Relaxed surfaces of VGe2O6 (P42/mnm)

Miller indices refer to the conventional cell with roughly a = 4.5 Å, c = 8.6 Å. A slab's termination, or an adsorbate's site, needn't be the most stable one. Unless it was free, the lattice is the bulk crystal's, which may come from another functional.

A (100) slab with OH added as an adsorbate (16 Ge, 1 H, 49 O and 8 V atoms, net moment 1 μB), relaxed in r2SCAN+U with the first 24 atoms held:
74
Lattice="-8.8356 0 0 -4.4178 -8.7434 0 0 0 22.9225" pbc="T T F"
O -8.171 -7.236 5.93
O -3.753 -7.235 5.929
O -8.175 -1.513 5.925
O -3.756 -1.512 5.925
O -8.242 -4.373 5.977
O -3.827 -4.373 5.977
V -8.595 -0.002 6.726
V -4.178 -0.002 6.726
Ge -8.735 -5.81 6.981
Ge -4.318 -5.81 6.981
Ge -8.735 -2.935 6.979
Ge -4.318 -2.934 6.979
O -9.799 -7.214 7.617
O -5.381 -7.215 7.618
O -5.379 -1.526 7.62
O -0.96 -1.526 7.619
O -9.788 -4.37 7.755
O -5.369 -4.37 7.756
O -7.504 -5.845 8.303
O -3.087 -5.845 8.303
O -7.502 -2.896 8.299
O -3.085 -2.896 8.301
O -7.47 0.001 8.251
O -3.053 0 8.252
Ge -10.978 -7.279 9.064
Ge -6.555 -7.282 9.059
Ge -6.556 -1.46 9.056
Ge -2.143 -1.462 9.063
V -10.979 -4.37 9.182
V -6.555 -4.373 9.176
O -10.111 -8.74 9.877
O -1.274 -0.001 9.878
O -10.088 -5.854 9.967
O -5.676 -5.857 9.959
O -10.089 -2.886 9.968
O -5.679 -2.885 9.96
O -7.875 -7.256 10.459
O -12.3 -7.243 10.463
O -3.491 -4.373 10.547
O -7.877 -1.484 10.454
O -3.47 -1.497 10.458
O -7.9 -4.372 10.555
V -13.169 -8.734 11.225
V -4.337 -0.01 11.225
Ge -8.759 -5.835 11.362
Ge -4.373 -5.8 11.393
Ge -8.758 -2.906 11.363
Ge -4.382 -2.943 11.387
O -9.694 -7.27 12.126
O -5.271 -7.275 12.106
O -5.275 -1.465 12.114
O -0.858 -1.47 12.13
O -9.647 -4.368 12.198
O -5.3 -4.376 12.203
O -11.975 -8.73 12.656
O -3.14 -0.007 12.654
O -7.56 -5.933 12.808
O -3.151 -5.887 12.812
O -3.157 -2.852 12.785
O -7.547 -2.812 12.788
Ge -10.934 -7.304 13.437
Ge -6.493 -7.315 13.411
Ge -6.511 -1.427 13.412
Ge -2.113 -1.43 13.431
V -10.799 -4.359 13.699
V -6.543 -4.377 13.893
O -6.022 -8.725 14.442
O -5.804 -5.858 14.411
O -5.84 -2.898 14.43
O -6.024 -0.015 14.445
O -10.348 -5.89 14.5
O -1.592 -2.841 14.509
O -7.938 -4.389 14.973
H -8.47 -5.197 15.072

A (100) slab with O added as an adsorbate (16 Ge, 49 O and 8 V atoms), relaxed in r2SCAN+U with the first 24 atoms held:
73
Lattice="-8.8356 0 0 -4.4178 -8.7434 0 0 0 22.9225" pbc="T T F"
O -8.171 -7.236 5.93
O -3.753 -7.235 5.929
O -8.175 -1.513 5.925
O -3.756 -1.512 5.925
O -8.242 -4.373 5.977
O -3.827 -4.373 5.977
V -8.595 -0.002 6.726
V -4.178 -0.002 6.726
Ge -8.735 -5.81 6.981
Ge -4.318 -5.81 6.981
Ge -8.735 -2.935 6.979
Ge -4.318 -2.934 6.979
O -9.799 -7.214 7.617
O -5.381 -7.215 7.618
O -5.379 -1.526 7.62
O -0.96 -1.526 7.619
O -9.788 -4.37 7.755
O -5.369 -4.37 7.756
O -7.504 -5.845 8.303
O -3.087 -5.845 8.303
O -7.502 -2.896 8.299
O -3.085 -2.896 8.301
O -7.47 0.001 8.251
O -3.053 0 8.252
Ge -10.979 -7.283 9.056
Ge -6.557 -7.285 9.065
Ge -6.56 -1.464 9.059
Ge -2.137 -1.456 9.067
V -10.976 -4.37 9.174
V -6.56 -4.369 9.179
O -5.696 -8.742 9.883
O -5.692 -0.002 9.874
O -10.099 -5.86 9.962
O -5.669 -5.853 9.963
O -10.087 -2.886 9.959
O -5.673 -2.883 9.969
O -12.303 -7.261 10.446
O -7.89 -7.254 10.457
O -7.904 -4.376 10.533
O -7.881 -1.483 10.456
O -3.453 -1.494 10.489
O -3.472 -4.352 10.571
V -8.788 -8.735 11.238
V -13.163 -8.736 11.258
Ge -8.776 -5.834 11.363
Ge -4.352 -5.832 11.354
Ge -8.761 -2.914 11.353
Ge -4.352 -2.903 11.384
O -9.712 -7.281 12.128
O -5.296 -7.264 12.116
O -5.284 -1.471 12.135
O -0.874 -1.471 12.116
O -9.67 -4.369 12.172
O -5.234 -4.36 12.203
O -7.573 -8.706 12.657
O -7.577 -0.011 12.683
O -3.166 -5.951 12.761
O -7.586 -5.885 12.793
O -7.565 -2.849 12.769
O -3.151 -2.809 12.915
Ge -6.524 -7.269 13.442
Ge -2.122 -1.343 13.401
Ge -10.912 -7.327 13.511
Ge -6.537 -1.453 13.455
V -10.936 -4.47 13.568
V -6.409 -4.364 13.711
O -6.03 -8.703 14.448
O -10.403 -5.939 14.537
O -5.964 -5.871 14.504
O -5.963 -2.87 14.499
O -10.193 -2.819 14.482
O -6.01 -0.054 14.46
O -9.053 -2.658 15.129

A (100) slab with O added as an adsorbate (16 Ge, 49 O and 8 V atoms, net moment 2 μB), relaxed in r2SCAN+U with the first 24 atoms held:
73
Lattice="-8.8356 0 0 -4.4178 -8.7434 0 0 0 22.9225" pbc="T T F"
O -8.171 -7.236 5.93
O -3.753 -7.235 5.929
O -8.175 -1.513 5.925
O -3.756 -1.512 5.925
O -8.242 -4.373 5.977
O -3.827 -4.373 5.977
V -8.595 -0.002 6.726
V -4.178 -0.002 6.726
Ge -8.735 -5.81 6.981
Ge -4.318 -5.81 6.981
Ge -8.735 -2.935 6.979
Ge -4.318 -2.934 6.979
O -9.799 -7.214 7.617
O -5.381 -7.215 7.618
O -5.379 -1.526 7.62
O -0.96 -1.526 7.619
O -9.788 -4.37 7.755
O -5.369 -4.37 7.756
O -7.504 -5.845 8.303
O -3.087 -5.845 8.303
O -7.502 -2.896 8.299
O -3.085 -2.896 8.301
O -7.47 0.001 8.251
O -3.053 0 8.252
Ge -10.973 -7.288 9.054
Ge -6.56 -7.278 9.07
Ge -6.561 -1.464 9.068
Ge -2.136 -1.453 9.053
V -10.978 -4.371 9.167
V -6.561 -4.371 9.189
O -5.692 -8.737 9.877
O -5.692 -0.003 9.878
O -10.106 -5.859 9.952
O -5.661 -5.853 9.977
O -10.107 -2.882 9.951
O -5.661 -2.888 9.977
O -12.287 -7.281 10.447
O -3.451 -1.459 10.447
O -7.89 -7.229 10.477
O -7.885 -4.37 10.537
O -7.891 -1.512 10.474
O -3.511 -4.371 10.559
V -8.761 -8.707 11.244
V -8.76 -0.034 11.247
Ge -4.297 -5.878 11.338
Ge -4.298 -2.863 11.336
Ge -8.83 -5.78 11.394
Ge -8.831 -2.961 11.393
O -9.701 -7.269 12.13
O -5.291 -7.269 12.115
O -5.292 -1.472 12.113
O -0.87 -1.471 12.124
O -9.698 -4.371 12.172
O -5.266 -4.372 12.237
O -11.99 -8.738 12.666
O -3.153 -0.003 12.667
O -7.574 -5.873 12.816
O -3.163 -5.918 12.787
O -7.576 -2.867 12.812
O -3.167 -2.823 12.787
Ge -6.538 -7.32 13.407
Ge -6.539 -1.424 13.405
Ge -10.911 -7.284 13.48
Ge -2.077 -1.458 13.477
V -6.355 -4.374 13.605
V -2.328 -4.372 14.045
O -6.021 -8.704 14.444
O -6.021 -0.04 14.442
O -10.329 -5.919 14.498
O -5.956 -5.797 14.457
O -5.964 -2.946 14.456
O -1.488 -2.825 14.489
O -3.552 -4.367 15.025

A (100) slab with O2H added as an adsorbate (16 Ge, 1 H, 50 O and 8 V atoms, net moment 1 μB), relaxed in r2SCAN+U with the first 24 atoms held:
75
Lattice="-8.8356 0 0 -4.4178 -8.7434 0 0 0 22.9225" pbc="T T F"
O -8.171 -7.236 5.93
O -3.753 -7.235 5.929
O -8.175 -1.513 5.925
O -3.756 -1.512 5.925
O -8.242 -4.373 5.977
O -3.827 -4.373 5.977
V -8.595 -0.002 6.726
V -4.178 -0.002 6.726
Ge -8.735 -5.81 6.981
Ge -4.318 -5.81 6.981
Ge -8.735 -2.935 6.979
Ge -4.318 -2.934 6.979
O -9.799 -7.214 7.617
O -5.381 -7.215 7.618
O -5.379 -1.526 7.62
O -0.96 -1.526 7.619
O -9.788 -4.37 7.755
O -5.369 -4.37 7.756
O -7.504 -5.845 8.303
O -3.087 -5.845 8.303
O -7.502 -2.896 8.299
O -3.085 -2.896 8.301
O -7.47 0.001 8.251
O -3.053 0 8.252
Ge -10.976 -7.283 9.057
Ge -6.56 -7.28 9.065
Ge -6.56 -1.463 9.062
Ge -2.139 -1.458 9.059
V -10.976 -4.37 9.173
V -6.559 -4.371 9.184
O -5.695 -8.738 9.884
O -5.693 -0.002 9.874
O -10.099 -5.858 9.959
O -5.671 -5.855 9.973
O -10.095 -2.883 9.955
O -5.673 -2.887 9.972
O -12.298 -7.259 10.458
O -7.887 -7.247 10.458
O -7.909 -4.369 10.538
O -7.885 -1.491 10.462
O -3.458 -1.488 10.463
O -3.484 -4.367 10.554
V -8.762 -8.734 11.227
V -8.756 -0.006 11.239
Ge -8.794 -5.809 11.376
Ge -4.333 -5.833 11.364
Ge -8.79 -2.932 11.373
Ge -4.338 -2.906 11.371
O -9.695 -7.284 12.109
O -5.264 -7.261 12.148
O -5.282 -1.469 12.127
O -0.867 -1.47 12.112
O -9.704 -4.365 12.185
O -5.228 -4.374 12.208
O -7.561 -8.739 12.653
O -7.565 -0.003 12.67
O -7.564 -5.884 12.778
O -3.088 -5.912 12.768
O -7.576 -2.847 12.79
O -3.159 -2.83 12.827
Ge -10.916 -7.305 13.445
Ge -6.544 -7.319 13.426
Ge -6.528 -1.426 13.432
Ge -2.092 -1.442 13.427
V -6.401 -4.361 13.688
V -10.882 -4.404 13.836
O -10.431 -8.733 14.449
O -10.1 -5.849 14.353
O -10.275 -2.887 14.44
O -1.614 -0.015 14.444
O -6.029 -5.911 14.534
O -5.986 -2.859 14.491
O -3.38 -4.668 15.046
H -4.578 -6.062 15.305
O -3.595 -5.991 15.448

A (100) slab with O2H added as an adsorbate (16 Ge, 1 H, 50 O and 8 V atoms, net moment 1 μB), relaxed in r2SCAN+U with the first 24 atoms held:
75
Lattice="-8.8356 0 0 -4.4178 -8.7434 0 0 0 22.9225" pbc="T T F"
O -8.171 -7.236 5.93
O -3.753 -7.235 5.929
O -8.175 -1.513 5.925
O -3.756 -1.512 5.925
O -8.242 -4.373 5.977
O -3.827 -4.373 5.977
V -8.595 -0.002 6.726
V -4.178 -0.002 6.726
Ge -8.735 -5.81 6.981
Ge -4.318 -5.81 6.981
Ge -8.735 -2.935 6.979
Ge -4.318 -2.934 6.979
O -9.799 -7.214 7.617
O -5.381 -7.215 7.618
O -5.379 -1.526 7.62
O -0.96 -1.526 7.619
O -9.788 -4.37 7.755
O -5.369 -4.37 7.756
O -7.504 -5.845 8.303
O -3.087 -5.845 8.303
O -7.502 -2.896 8.299
O -3.085 -2.896 8.301
O -7.47 0.001 8.251
O -3.053 0 8.252
Ge -10.975 -7.282 9.058
Ge -6.56 -7.28 9.064
Ge -6.561 -1.463 9.063
Ge -2.138 -1.459 9.057
V -10.977 -4.37 9.177
V -6.559 -4.371 9.183
O -5.694 -8.739 9.879
O -5.695 -0.001 9.876
O -10.098 -5.855 9.965
O -5.675 -5.852 9.974
O -10.098 -2.886 9.965
O -5.675 -2.89 9.973
O -3.463 -1.487 10.449
O -12.298 -7.254 10.454
O -7.887 -7.248 10.451
O -7.929 -4.37 10.544
O -3.486 -4.372 10.55
O -7.885 -1.492 10.453
V -8.754 -8.74 11.219
V -8.753 -0.001 11.226
Ge -8.787 -5.812 11.38
Ge -4.337 -5.832 11.373
Ge -8.787 -2.929 11.378
Ge -4.337 -2.91 11.37
O -9.684 -7.284 12.103
O -5.267 -7.266 12.143
O -5.273 -1.475 12.133
O -0.849 -1.46 12.105
O -9.725 -4.37 12.227
O -5.217 -4.373 12.217
O -7.552 -8.73 12.64
O -7.555 -0.013 12.65
O -7.566 -5.882 12.777
O -3.104 -5.932 12.78
O -7.567 -2.86 12.779
O -3.113 -2.809 12.774
Ge -10.912 -7.323 13.406
Ge -6.533 -7.305 13.439
Ge -6.53 -1.44 13.434
Ge -2.082 -1.426 13.401
V -6.375 -4.373 13.724
V -10.867 -4.387 13.864
O -10.441 -8.732 14.441
O -10.201 -5.887 14.413
O -10.237 -2.857 14.436
O -1.624 -0.016 14.445
O -6.03 -5.903 14.535
O -6.022 -2.837 14.533
O -3.622 -4.392 14.788
O -2.923 -4.402 16.018
H -2.928 -3.461 16.269

A (100) slab with O2H added as an adsorbate (16 Ge, 1 H, 50 O and 8 V atoms, net moment 2.9 μB), relaxed in r2SCAN+U with the first 24 atoms held:
75
Lattice="-8.8356 0 0 -4.4178 -8.7434 0 0 0 22.9225" pbc="T T F"
O -8.171 -7.236 5.93
O -3.753 -7.235 5.929
O -8.175 -1.513 5.925
O -3.756 -1.512 5.925
O -8.242 -4.373 5.977
O -3.827 -4.373 5.977
V -8.595 -0.002 6.726
V -4.178 -0.002 6.726
Ge -8.735 -5.81 6.981
Ge -4.318 -5.81 6.981
Ge -8.735 -2.935 6.979
Ge -4.318 -2.934 6.979
O -9.799 -7.214 7.617
O -5.381 -7.215 7.618
O -5.379 -1.526 7.62
O -0.96 -1.526 7.619
O -9.788 -4.37 7.755
O -5.369 -4.37 7.756
O -7.504 -5.845 8.303
O -3.087 -5.845 8.303
O -7.502 -2.896 8.299
O -3.085 -2.896 8.301
O -7.47 0.001 8.251
O -3.053 0 8.252
Ge -10.964 -7.297 9.059
Ge -6.572 -7.271 9.078
Ge -6.551 -1.457 9.069
Ge -2.144 -1.457 9.057
V -10.973 -4.377 9.158
V -6.552 -4.366 9.183
O -5.688 -8.735 9.874
O -5.708 -0.004 9.876
O -10.102 -5.856 9.955
O -5.649 -5.839 9.98
O -10.091 -2.897 9.951
O -5.658 -2.892 9.982
O -12.283 -7.268 10.454
O -7.848 -7.2 10.485
O -7.901 -4.371 10.548
O -7.887 -1.513 10.463
O -3.412 -1.499 10.453
O -3.496 -4.378 10.583
V -8.77 -0.029 11.219
V -8.768 -8.727 11.26
Ge -4.298 -5.878 11.34
Ge -4.275 -2.859 11.33
Ge -8.79 -5.817 11.363
Ge -8.812 -2.946 11.362
O -5.275 -7.269 12.13
O -0.855 -1.469 12.116
O -9.696 -7.231 12.154
O -9.706 -4.384 12.19
O -5.262 -1.526 12.173
O -5.247 -4.372 12.267
O -7.547 -0.008 12.636
O -7.553 -8.739 12.752
O -7.56 -5.852 12.83
O -3.174 -5.912 12.833
O -7.579 -2.889 12.788
O -3.081 -2.842 12.78
Ge -10.929 -7.31 13.434
Ge -6.51 -7.347 13.437
Ge -6.553 -1.436 13.4
Ge -2.072 -1.42 13.459
V -6.375 -4.408 13.593
V -10.881 -4.337 13.843
O -10.111 -2.889 14.367
O -5.916 -8.74 14.467
O -10.296 -5.86 14.458
O -5.946 -5.819 14.474
O -6.041 -2.939 14.503
O -6.051 -0.023 14.452
O -3.372 -4.095 15.07
H -4.604 -2.743 15.355
O -3.619 -2.776 15.459

A (100) slab with O2H added as an adsorbate (16 Ge, 1 H, 50 O and 8 V atoms, net moment 3 μB), relaxed in r2SCAN+U with the first 24 atoms held:
75
Lattice="-8.8356 0 0 -4.4178 -8.7434 0 0 0 22.9225" pbc="T T F"
O -8.171 -7.236 5.93
O -3.753 -7.235 5.929
O -8.175 -1.513 5.925
O -3.756 -1.512 5.925
O -8.242 -4.373 5.977
O -3.827 -4.373 5.977
V -8.595 -0.002 6.726
V -4.178 -0.002 6.726
Ge -8.735 -5.81 6.981
Ge -4.318 -5.81 6.981
Ge -8.735 -2.935 6.979
Ge -4.318 -2.934 6.979
O -9.799 -7.214 7.617
O -5.381 -7.215 7.618
O -5.379 -1.526 7.62
O -0.96 -1.526 7.619
O -9.788 -4.37 7.755
O -5.369 -4.37 7.756
O -7.504 -5.845 8.303
O -3.087 -5.845 8.303
O -7.502 -2.896 8.299
O -3.085 -2.896 8.301
O -7.47 0.001 8.251
O -3.053 0 8.252
Ge -10.971 -7.29 9.058
Ge -6.564 -7.277 9.076
Ge -6.562 -1.463 9.073
Ge -2.136 -1.453 9.057
V -10.973 -4.371 9.159
V -6.551 -4.371 9.18
O -5.698 -8.736 9.873
O -5.701 -0.004 9.87
O -10.098 -5.846 9.957
O -5.655 -5.837 9.984
O -10.097 -2.896 9.957
O -5.656 -2.904 9.983
O -3.429 -1.495 10.445
O -12.267 -7.249 10.452
O -7.865 -7.207 10.467
O -7.87 -1.529 10.464
O -7.913 -4.371 10.563
O -3.491 -4.372 10.583
V -8.765 -8.728 11.225
V -8.765 -0.016 11.225
Ge -4.283 -5.873 11.344
Ge -4.281 -2.866 11.34
Ge -8.799 -5.812 11.366
Ge -8.801 -2.934 11.364
O -9.687 -7.26 12.12
O -5.266 -7.244 12.143
O -5.269 -1.504 12.141
O -0.848 -1.48 12.12
O -9.721 -4.371 12.23
O -5.237 -4.374 12.269
O -7.54 -8.731 12.677
O -7.543 -0.013 12.674
O -7.573 -5.857 12.819
O -3.124 -5.916 12.818
O -7.575 -2.887 12.811
O -3.124 -2.828 12.805
Ge -10.909 -7.337 13.418
Ge -6.529 -7.32 13.412
Ge -6.531 -1.43 13.407
Ge -2.077 -1.413 13.413
V -6.361 -4.377 13.606
V -10.855 -4.386 13.888
O -10.191 -5.906 14.412
O -10.218 -2.832 14.437
O -5.993 -8.722 14.458
O -5.976 -5.802 14.479
O -5.989 -2.942 14.479
O -5.992 -0.028 14.453
O -3.544 -4.361 14.915
O -2.695 -4.385 16.047
H -2.588 -3.436 16.254

A (100) slab with O2H added as an adsorbate (16 Ge, 1 H, 50 O and 8 V atoms, net moment 1 μB), relaxed in r2SCAN+U with the first 24 atoms held:
75
Lattice="-8.8356 0 0 -4.4178 -8.7434 0 0 0 22.9225" pbc="T T F"
O -8.171 -7.236 5.93
O -3.753 -7.235 5.929
O -8.175 -1.513 5.925
O -3.756 -1.512 5.925
O -8.242 -4.373 5.977
O -3.827 -4.373 5.977
V -8.595 -0.002 6.726
V -4.178 -0.002 6.726
Ge -8.735 -5.81 6.981
Ge -4.318 -5.81 6.981
Ge -8.735 -2.935 6.979
Ge -4.318 -2.934 6.979
O -9.799 -7.214 7.617
O -5.381 -7.215 7.618
O -5.379 -1.526 7.62
O -0.96 -1.526 7.619
O -9.788 -4.37 7.755
O -5.369 -4.37 7.756
O -7.504 -5.845 8.303
O -3.087 -5.845 8.303
O -7.502 -2.896 8.299
O -3.085 -2.896 8.301
O -7.47 0.001 8.251
O -3.053 0 8.252
Ge -10.974 -7.282 9.058
Ge -6.56 -7.279 9.064
Ge -6.56 -1.464 9.063
Ge -2.138 -1.458 9.057
V -10.978 -4.37 9.174
V -6.557 -4.372 9.184
O -5.692 -8.737 9.877
O -5.693 -0.003 9.875
O -10.097 -5.855 9.962
O -5.673 -5.851 9.976
O -10.097 -2.886 9.962
O -5.674 -2.891 9.974
O -12.294 -7.25 10.458
O -7.886 -7.249 10.451
O -7.927 -4.37 10.544
O -7.884 -1.492 10.452
O -3.46 -1.49 10.453
O -3.483 -4.372 10.556
V -8.753 -8.74 11.22
V -8.751 -0.001 11.225
Ge -8.79 -5.811 11.378
Ge -4.334 -5.83 11.379
Ge -8.79 -2.93 11.377
Ge -4.335 -2.911 11.374
O -9.689 -7.285 12.096
O -5.267 -7.266 12.142
O -5.272 -1.475 12.134
O -0.853 -1.457 12.097
O -9.724 -4.37 12.224
O -5.219 -4.372 12.218
O -7.552 -8.729 12.641
O -7.554 -0.012 12.649
O -7.569 -5.885 12.776
O -3.112 -5.927 12.801
O -7.572 -2.857 12.778
O -3.117 -2.814 12.79
Ge -10.908 -7.321 13.409
Ge -6.533 -7.305 13.436
Ge -6.53 -1.44 13.433
Ge -2.08 -1.425 13.399
V -6.388 -4.373 13.718
V -10.854 -4.384 13.874
O -10.441 -8.733 14.442
O -10.176 -5.891 14.402
O -10.214 -2.847 14.426
O -1.622 -0.015 14.445
O -6.026 -5.898 14.527
O -6.024 -2.844 14.526
O -3.576 -4.367 14.849
O -2.777 -4.393 16.015
H -2.686 -3.444 16.235

A (100) slab with O2H added as an adsorbate (16 Ge, 1 H, 50 O and 8 V atoms, net moment 1 μB), relaxed in r2SCAN+U with the first 24 atoms held:
75
Lattice="-8.8356 0 0 -4.4178 -8.7434 0 0 0 22.9225" pbc="T T F"
O -8.171 -7.236 5.93
O -3.753 -7.235 5.929
O -8.175 -1.513 5.925
O -3.756 -1.512 5.925
O -8.242 -4.373 5.977
O -3.827 -4.373 5.977
V -8.595 -0.002 6.726
V -4.178 -0.002 6.726
Ge -8.735 -5.81 6.981
Ge -4.318 -5.81 6.981
Ge -8.735 -2.935 6.979
Ge -4.318 -2.934 6.979
O -9.799 -7.214 7.617
O -5.381 -7.215 7.618
O -5.379 -1.526 7.62
O -0.96 -1.526 7.619
O -9.788 -4.37 7.755
O -5.369 -4.37 7.756
O -7.504 -5.845 8.303
O -3.087 -5.845 8.303
O -7.502 -2.896 8.299
O -3.085 -2.896 8.301
O -7.47 0.001 8.251
O -3.053 0 8.252
Ge -10.975 -7.283 9.06
Ge -6.56 -7.279 9.063
Ge -6.56 -1.462 9.064
Ge -2.139 -1.458 9.056
V -10.976 -4.372 9.173
V -6.558 -4.371 9.184
O -5.693 -8.738 9.874
O -5.695 -0.002 9.883
O -10.094 -5.858 9.955
O -5.672 -5.855 9.972
O -10.099 -2.883 9.958
O -5.67 -2.886 9.972
O -12.293 -7.253 10.462
O -7.885 -7.25 10.463
O -7.909 -4.371 10.538
O -7.887 -1.494 10.456
O -3.462 -1.481 10.456
O -3.484 -4.374 10.553
V -8.757 -8.736 11.237
V -8.763 -0.008 11.228
Ge -8.789 -5.809 11.375
Ge -4.338 -5.836 11.372
Ge -8.794 -2.933 11.376
Ge -4.333 -2.908 11.362
O -9.7 -7.271 12.114
O -5.28 -7.271 12.129
O -5.267 -1.48 12.143
O -0.862 -1.457 12.106
O -9.705 -4.378 12.184
O -5.227 -4.369 12.207
O -7.565 -8.738 12.668
O -7.562 -0.003 12.653
O -7.573 -5.892 12.791
O -3.156 -5.912 12.826
O -7.565 -2.857 12.777
O -3.09 -2.83 12.765
Ge -10.925 -7.3 13.428
Ge -6.528 -7.317 13.434
Ge -6.544 -1.424 13.424
Ge -2.084 -1.438 13.443
V -6.397 -4.384 13.688
V -10.881 -4.341 13.836
O -10.101 -2.895 14.345
O -10.449 -8.727 14.442
O -10.272 -5.855 14.443
O -1.598 -0.011 14.449
O -5.983 -5.884 14.493
O -6.024 -2.83 14.528
O -3.38 -4.071 15.043
H -4.582 -2.679 15.281
O -3.599 -2.749 15.441

A (100) slab (16 Ge, 48 O and 8 V atoms), relaxed in r2SCAN+U with the first 24 atoms held:
72
Lattice="-8.8356 0 0 -4.4178 -8.7434 0 0 0 22.9225" pbc="T T F"
O -8.171 -7.236 5.93
O -3.753 -7.235 5.929
O -8.175 -1.513 5.925
O -3.756 -1.512 5.925
O -8.242 -4.373 5.977
O -3.827 -4.373 5.977
V -8.595 -0.002 6.726
V -4.178 -0.002 6.726
Ge -8.735 -5.81 6.981
Ge -4.318 -5.81 6.981
Ge -8.735 -2.935 6.979
Ge -4.318 -2.934 6.979
O -9.799 -7.214 7.617
O -5.381 -7.215 7.618
O -5.379 -1.526 7.62
O -0.96 -1.526 7.619
O -9.788 -4.37 7.755
O -5.369 -4.37 7.756
O -7.504 -5.845 8.303
O -3.087 -5.845 8.303
O -7.502 -2.896 8.299
O -3.085 -2.896 8.301
O -7.47 0.001 8.251
O -3.053 0 8.252
Ge -10.976 -7.283 9.062
Ge -6.558 -7.283 9.063
Ge -6.558 -1.459 9.062
Ge -2.14 -1.459 9.061
V -10.975 -4.371 9.177
V -6.558 -4.371 9.177
O -10.112 -8.742 9.879
O -5.694 -8.742 9.878
O -10.091 -5.857 9.962
O -5.673 -5.857 9.962
O -10.092 -2.884 9.962
O -5.674 -2.884 9.962
O -12.3 -7.255 10.463
O -7.882 -7.256 10.463
O -7.903 -4.37 10.546
O -3.485 -4.37 10.546
O -7.883 -1.486 10.462
O -3.465 -1.486 10.463
V -13.184 -8.742 11.249
V -4.35 0.001 11.248
Ge -8.767 -5.831 11.363
Ge -4.348 -5.83 11.364
Ge -8.767 -2.911 11.363
Ge -4.349 -2.912 11.363
O -9.712 -7.268 12.124
O -5.294 -7.268 12.124
O -5.296 -1.473 12.122
O -0.878 -1.473 12.121
O -9.679 -4.371 12.173
O -5.261 -4.372 12.173
O -11.996 -8.742 12.669
O -7.578 -8.742 12.67
O -7.587 -5.899 12.806
O -3.17 -5.898 12.808
O -7.589 -2.842 12.806
O -3.172 -2.842 12.807
Ge -10.943 -7.305 13.446
Ge -6.526 -7.306 13.445
Ge -6.526 -1.437 13.445
Ge -2.108 -1.437 13.445
V -10.803 -4.372 13.699
V -6.387 -4.372 13.699
O -6.032 -8.743 14.448
O -6.032 0 14.448
O -10.378 -5.882 14.499
O -5.962 -5.882 14.497
O -5.962 -2.861 14.496
O -1.542 -2.861 14.495
